Relaxed structures: I4/mmm In(101) on Pm-3m TiRe(111)

7 cells of In(101) on 4 of TiRe(111), with [12-1] along [10-1]; the film is strained by +0.1% and −0.5% in the plane and +0.5% along its normal. The learned potential PET-MAD placed the film on the substrate, for up to three pairs of terminations. DFT then relaxed up to 6 Å on each side of the interface, with the rest of the substrate held and the rest of the film rigid, and the same atoms of each slab alone.

The interface (In35Re28Ti28), relaxed in r2SCAN+rVV10:
91
Lattice="8.7593 0 0 -4.3797 7.5858 0 0 0 38.4" pbc="T T F"
Ti 0.003 2.523 7.175
Ti 4.382 2.523 7.175
Ti -2.187 6.316 7.175
Ti 2.192 6.316 7.175
Re 2.19 1.26 8.059
Re 6.57 1.26 8.059
Re 0.001 5.053 8.059
Re 4.38 5.053 8.059
Ti 0.002 0.001 8.86
Ti 4.382 0.001 8.86
Ti -2.187 3.794 8.86
Ti 2.192 3.794 8.86
Re 0 2.53 9.716
Re 4.38 2.53 9.716
Re -2.19 6.323 9.716
Re 2.19 6.323 9.716
Ti 2.19 1.265 10.654
Ti 6.57 1.265 10.654
Ti 0 5.058 10.654
Ti 4.38 5.058 10.654
Re 0 0 11.54
Re 4.38 0 11.54
Re -2.19 3.793 11.54
Re 2.19 3.793 11.54
Ti 0 2.529 12.417
Ti 4.38 2.529 12.417
Ti -2.19 6.322 12.417
Ti 2.19 6.322 12.417
Re 2.19 1.264 13.311
Re 6.569 1.264 13.311
Re 0 5.057 13.311
Re 4.38 5.057 13.311
Ti -2.177 3.789 14.235
Ti 2.199 3.794 14.2
Ti -4.374 7.579 14.199
Ti 0.011 7.579 14.199
Re 0.014 2.524 15.109
Re 4.397 2.523 15.11
Re -2.175 6.313 15.114
Re 2.202 6.318 15.131
Ti 6.589 1.234 15.964
Ti 2.207 1.259 15.96
Ti 0.039 5.063 15.968
Ti 4.376 5.064 15.972
Re 2.21 3.815 16.902
Re 0.045 7.567 16.906
Re 4.385 7.567 16.895
Re -2.159 3.779 17.202
Ti 0.178 2.43 17.772
Ti 4.249 2.439 17.761
Ti -2.167 6.494 17.772
Ti 2.216 6.318 17.879
Re 6.593 1.551 18.513
Re -0.248 4.892 18.515
Re 4.68 4.897 18.51
Re 2.217 1.271 18.78
In 2.214 3.934 19.722
In 0.156 7.499 19.723
In 4.295 7.507 19.712
In -0.577 2.839 20.598
In 4.99 2.855 20.599
In -2.143 5.662 20.615
In 2.248 6.318 21.501
In 2.204 1.276 21.617
In -0.332 6.993 23.052
In -0.233 0.625 23.245
In 2.751 3.714 23.246
In -0.375 3.948 23.315
In 5.345 5.36 23.282
In 5.698 2.047 23.355
In 6.939 0.648 25.926
In 3.811 1.732 25.926
In 0.682 2.816 25.926
In 6.313 3.899 25.926
In 3.185 4.983 25.926
In 0.057 6.067 25.926
In -3.072 7.15 25.926
In 5.049 0.296 28.569
In 1.92 1.38 28.569
In -1.208 2.464 28.569
In 4.423 3.548 28.569
In 1.295 4.631 28.569
In -1.834 5.715 28.569
In 3.797 6.799 28.569
In 0.035 1.036 31.28
In 5.666 2.12 31.28
In 2.538 3.204 31.28
In -0.591 4.287 31.28
In 5.04 5.371 31.28
In 1.912 6.455 31.28
In -1.216 7.538 31.28

The strained slab of I4/mmm In(101) alone (In35), relaxed in r2SCAN+rVV10:
35
Lattice="8.7593 0 0 -4.3797 7.5858 0 0 0 24" pbc="T T F"
In 5.489 0.111 6.666
In 2.361 1.195 6.666
In -0.767 2.277 6.667
In 4.863 3.361 6.666
In 1.733 4.446 6.666
In -1.394 5.529 6.667
In 4.238 6.612 6.665
In 0.35 0.938 9.34
In 5.981 2.023 9.341
In 2.852 3.107 9.34
In -0.276 4.191 9.341
In 5.355 5.273 9.34
In 2.228 6.358 9.34
In -0.901 7.442 9.34
In 7.192 0.618 11.989
In 4.063 1.702 11.989
In 0.935 2.786 11.989
In -2.193 3.87 11.989
In 3.438 4.953 11.989
In 0.309 6.037 11.989
In -2.819 7.121 11.989
In 5.301 0.267 14.632
In 2.173 1.35 14.632
In -0.955 2.434 14.632
In 4.676 3.518 14.632
In 1.547 4.601 14.632
In -1.581 5.685 14.632
In 4.05 6.769 14.632
In 0.288 1.007 17.344
In 5.919 2.09 17.344
In 2.79 3.174 17.344
In -0.338 4.258 17.344
In 5.293 5.341 17.344
In 2.165 6.425 17.344
In -0.964 7.509 17.344

The interface (In35Re28Ti28), relaxed in r2SCAN+rVV10:
91
Lattice="8.7593 0 0 -4.3797 7.5858 0 0 0 38.4" pbc="T T F"
Re 2.193 1.264 7.271
Re 6.573 1.264 7.271
Re 0.004 5.057 7.271
Re 4.383 5.057 7.271
Ti 0.002 -0.001 7.918
Ti 4.382 -0.001 7.918
Ti -2.188 3.792 7.918
Ti 2.192 3.792 7.918
Re -0.002 2.528 8.581
Re 4.378 2.528 8.581
Re -2.192 6.321 8.581
Re 2.188 6.321 8.581
Ti 2.192 1.265 9.687
Ti 6.572 1.265 9.687
Ti 0.002 5.058 9.687
Ti 4.382 5.058 9.687
Re 0.002 0.001 10.531
Re 4.382 0.001 10.531
Re -2.188 3.794 10.531
Re 2.192 3.794 10.531
Ti 0.001 2.529 11.436
Ti 4.381 2.529 11.436
Ti -2.189 6.322 11.436
Ti 2.191 6.322 11.436
Re 2.19 1.264 12.328
Re 6.569 1.264 12.328
Re 0 5.057 12.328
Re 4.38 5.057 12.328
Ti 0 0 13.222
Ti 4.38 0 13.222
Ti -2.19 3.793 13.222
Ti 2.19 3.793 13.222
Re 0.013 2.522 14.108
Re 4.388 2.523 14.106
Re -2.182 6.32 14.106
Re 2.197 6.318 14.114
Ti 2.202 1.26 15.006
Ti 6.584 1.255 14.995
Ti 0.015 5.052 14.997
Ti 4.385 5.054 14.994
Re -2.178 3.787 15.897
Re 2.203 3.789 15.925
Re -4.367 7.58 15.927
Re 0.014 7.581 15.924
Ti 0.037 2.51 16.742
Ti 4.378 2.515 16.734
Ti -2.175 6.335 16.733
Ti 2.207 6.313 16.791
Re 6.596 1.277 17.744
Re 0.006 5.042 17.74
Re 4.413 5.037 17.744
Re 2.214 1.251 17.841
Ti -2.167 3.788 18.394
Ti 2.207 3.866 18.433
Ti 0.102 7.537 18.429
Ti 4.333 7.531 18.434
In -0.008 2.532 19.639
In 4.432 2.537 19.634
In -2.149 6.281 19.639
In 6.593 0.538 20.495
In 0.661 5.412 20.492
In 3.788 5.401 20.494
In 2.208 1.259 20.975
In -2.202 3.849 21.736
In -0.191 1.865 22.9
In 3.928 2.98 22.959
In -1.516 6.539 22.99
In 5.553 0.404 23.284
In 1.289 4.596 23.292
In 4.115 6.368 23.279
In 0.251 0.945 25.862
In 5.882 2.029 25.862
In 2.753 3.113 25.862
In -0.375 4.196 25.862
In 5.256 5.28 25.862
In 2.128 6.364 25.862
In -1.001 7.447 25.862
In 7.12 0.594 28.505
In 3.991 1.677 28.505
In 0.863 2.761 28.505
In 6.494 3.845 28.505
In 3.365 4.928 28.505
In 0.237 6.012 28.505
In -2.891 7.096 28.505
In 5.234 0.25 31.216
In 2.106 1.333 31.216
In -1.023 2.417 31.216
In 4.608 3.501 31.216
In 1.48 4.584 31.216
In -1.648 5.668 31.216
In 3.983 6.752 31.216
